Relaxed surfaces of Hf2InN (P63/mmc)

Miller indices refer to the conventional cell with roughly a = 3.2 Å, c = 14.9 Å. A slab's termination, or an adsorbate's site, needn't be the most stable one. Unless it was free, the lattice is the bulk crystal's, which may come from another functional.

A (0001) slab (4 Hf, 2 In and 2 N atoms), relaxed in RPBE with the first 3 atoms held:
8
Lattice="3.2707 0 0 -1.6353 2.8325 0 0 0 27.5229" pbc="T T F"
N 0 0 11.254
Hf 0 1.888 12.515
In 1.635 0.944 15.008
In 0 1.888 7.401
Hf 1.635 0.944 9.989
Hf 0 1.888 17.505
N 0 0 18.733
Hf 1.635 0.944 19.997

A (0001) slab with CO added as an adsorbate (1 C, 12 Hf, 6 In, 6 N and 1 O atoms), relaxed in RPBE with the first 15 atoms held:
26
Lattice="0 5.6649 0 -4.906 2.8325 0 0 0 27.5229" pbc="T T F"
In -3.271 1.888 6.151
In 0 1.888 6.151
In -1.635 4.721 6.151
Hf -1.635 0.944 8.739
Hf -3.271 3.777 8.739
Hf 0 3.777 8.739
N 0 0 10.004
N -1.635 2.832 10.004
N -3.271 5.665 10.004
Hf -3.271 1.888 11.265
Hf 0 1.888 11.265
Hf -1.635 4.721 11.265
In -1.635 0.944 13.758
In -3.271 3.777 13.758
In 0 3.777 13.758
Hf -1.635 4.72 16.188
Hf -0.001 1.897 16.265
Hf -3.279 7.549 16.265
N -1.649 2.868 17.492
N -3.228 5.639 17.504
N -0.038 5.658 17.492
Hf -3.231 3.81 18.807
Hf -1.646 6.557 18.807
Hf -0.105 3.836 18.868
C -1.53 4.658 20.113
O -2.674 5.319 20.452

A (0001) slab with CO added as an adsorbate (1 C, 12 Hf, 6 In, 6 N and 1 O atoms), relaxed in RPBE with the first 15 atoms held:
26
Lattice="0 5.6649 0 -4.906 2.8325 0 0 0 27.5229" pbc="T T F"
In -3.271 1.888 6.151
In 0 1.888 6.151
In -1.635 4.721 6.151
Hf -1.635 0.944 8.739
Hf -3.271 3.777 8.739
Hf 0 3.777 8.739
N 0 0 10.004
N -1.635 2.832 10.004
N -3.271 5.665 10.004
Hf -3.271 1.888 11.265
Hf 0 1.888 11.265
Hf -1.635 4.721 11.265
In -1.635 0.944 13.758
In -3.271 3.777 13.758
In 0 3.777 13.758
Hf -3.271 1.927 16.282
Hf -4.899 4.698 16.253
Hf -1.642 4.698 16.253
N -3.271 5.681 17.387
N -4.876 2.831 17.517
N -1.666 2.831 17.517
Hf -4.898 6.583 18.732
Hf -1.643 6.583 18.732
Hf -3.271 3.988 18.967
C -3.271 5.703 20.142
O -3.271 7.094 20.248
